Relaxed crystal structures

FeSi2 (Cmce), no spin, relaxed in r2SCAN+rVV10:
{"group": "Cmce", "cell": {"a": 9.795, "b": 7.695, "c": 7.743}, "sites": [["Fe", "8d", 0.2166, 0, 0], ["Fe", "8f", 0.5, 0.3071, 0.1875], ["Si", "16g", 0.1283, 0.2736, 0.0497], ["Si", "16g", 0.3733, 0.0446, 0.2269]]}
